Relaxed crystal structures

Pd2SeI2 (I41/amd), relaxed in r2SCAN:
{"group": "I4_1/amd", "origin": 2, "cell": {"a": 7.509, "c": 12.326}, "sites": [["Pd", "8c", 0, 0, 0], ["Se", "4a", 0, 0.75, 0.125], ["I", "8e", 0, 0.25, 0.1498]]}

SbSeI (Pnma), relaxed in r2SCAN:
{"group": "Pnma", "cell": {"a": 9.07, "b": 4.172, "c": 10.745}, "sites": [["Sb", "4c", 0.1058, 0.25, 0.1296], ["Se", "4c", 0.8376, 0.25, 0.0409], ["I", "4c", 0.5204, 0.25, 0.8208]]}

LuSeI (Pmmn), relaxed in r2SCAN:
{"group": "Pmmn", "origin": 2, "cell": {"a": 5.532, "b": 4.135, "c": 9.351}, "sites": [["Lu", "2b", 0.25, 0.75, 0.1184], ["Se", "2a", 0.25, 0.25, 0.9155], ["I", "2a", 0.25, 0.25, 0.3484]]}

Ba2SeI2 (Pnma), relaxed in r2SCAN:
{"group": "Pbnm", "cell": {"a": 13.107, "b": 13.366, "c": 4.66}, "sites": [["Ba", "4c", 0.3405, 0.9968, 0.25], ["Ba", "4c", 0.4908, 0.2896, 0.25], ["Se", "4c", 0.5536, 0.8759, 0.25], ["I", "4c", 0.8704, 0.0394, 0.25], ["I", "4c", 0.2031, 0.2309, 0.25]]}

Be2SeI2 (I-4m2), relaxed in r2SCAN:
{"group": "I-4m2", "cell": {"a": 3.817, "c": 18.125}, "sites": [["Se", "2a", 0, 0, 0], ["Be", "4f", 0, 0.5, 0.0684], ["I", "4e", 0, 0, 0.3491]]}

Ba2SeI2 (R-3m), relaxed in r2SCAN:
{"group": "R-3m", "cell": {"a": 4.891, "c": 33.62}, "sites": [["Se", "3a", 0, 0, 0], ["Ba", "6c", 0, 0, 0.3885], ["I", "6c", 0, 0, 0.2204]]}

Be7Se2I10 (C222), relaxed in r2SCAN:
{"group": "C222", "cell": {"a": 17.185, "b": 5.641, "c": 11.081}, "sites": [["Be", "2a", 0, 0, 0], ["Be", "4f", 0.3183, 0, 0.5], ["Be", "8l", 0.173, 0.994, 0.2621], ["Se", "4k", 0.25, 0.25, 0.6235], ["I", "8l", 0.0842, 0.7622, 0.1312], ["I", "8l", 0.0934, 0.2559, 0.3827], ["I", "4k", 0.25, 0.25, 0.1333]]}

Mg2Be5Se2I10 (P1), relaxed in r2SCAN:
{"group": "P1", "cell": {"a": 9.502, "b": 5.711, "c": 11.624, "alpha": 90.32, "beta": 88.66, "gamma": 72.55}, "sites": [["Mg", "1a", 0, 0, 0], ["Mg", "1a", 0.3535, 0.7984, 0.2732], ["Be", "1a", 0.6486, 0.6667, 0.5119], ["Be", "1a", 0.381, 0.3032, 0.5166], ["Be", "1a", 0.6658, 0.1657, 0.284], ["Be", "1a", 0.6548, 0.1656, 0.7351], ["Be", "1a", 0.3682, 0.8221, 0.7404], ["Se", "1a", 0.5126, -0.0117, 0.628], ["Se", "1a", 0.5227, 0.4666, 0.4017], ["I", "1a", 0.1717, 0.6369, 0.1336], ["I", "1a", 0.8304, 0.3263, 0.1616], ["I", "1a", 0.8178, 0.8519, 0.8555], ["I", "1a", 0.201, 0.1419, 0.8634], ["I", "1a", 0.1957, 0.1869, 0.4077], ["I", "1a", 0.8149, 0.8258, 0.3949], ["I", "1a", 0.8146, 0.3435, 0.6226], ["I", "1a", 0.2157, 0.6443, 0.6275], ["I", "1a", 0.5238, 0.0172, 0.1454], ["I", "1a", 0.5099, 0.4947, 0.863]]}

Zn2Be5Se2I10 (P1), relaxed in r2SCAN:
{"group": "P1", "cell": {"a": 9.282, "b": 5.691, "c": 11.361, "alpha": 90.22, "beta": 89.37, "gamma": 72.2}, "sites": [["Zn", "1a", 0, 0, 0], ["Zn", "1a", 0.352, 0.8082, 0.2697], ["Be", "1a", 0.6436, 0.6751, 0.5072], ["Be", "1a", 0.371, 0.3112, 0.5094], ["Be", "1a", 0.6608, 0.172, 0.2728], ["Be", "1a", 0.6535, 0.1684, 0.7365], ["Be", "1a", 0.3573, 0.8292, 0.7393], ["Se", "1a", 0.506, 0.9952, 0.6258], ["Se", "1a", 0.5144, 0.4784, 0.392], ["I", "1a", 0.1705, 0.6517, 0.1336], ["I", "1a", 0.8281, 0.3312, 0.1474], ["I", "1a", 0.822, 0.8482, 0.8597], ["I", "1a", 0.1863, 0.1522, 0.8642], ["I", "1a", 0.188, 0.1817, 0.3967], ["I", "1a", 0.814, 0.832, 0.3889], ["I", "1a", 0.8141, 0.3472, 0.6207], ["I", "1a", 0.2013, 0.6506, 0.6221], ["I", "1a", 0.5132, 0.0138, 0.1373], ["I", "1a", 0.5046, 0.4995, 0.865]]}

AlSeI (Pmn21), relaxed in r2SCAN:
{"group": "Pmn2_1", "cell": {"a": 3.95, "b": 9.13, "c": 5.547}, "sites": [["Al", "2a", 0, 0.1127, 0], ["Se", "2a", 0, 0.8898, 0.7629], ["I", "2a", 0, 0.3492, 0.7818]]}
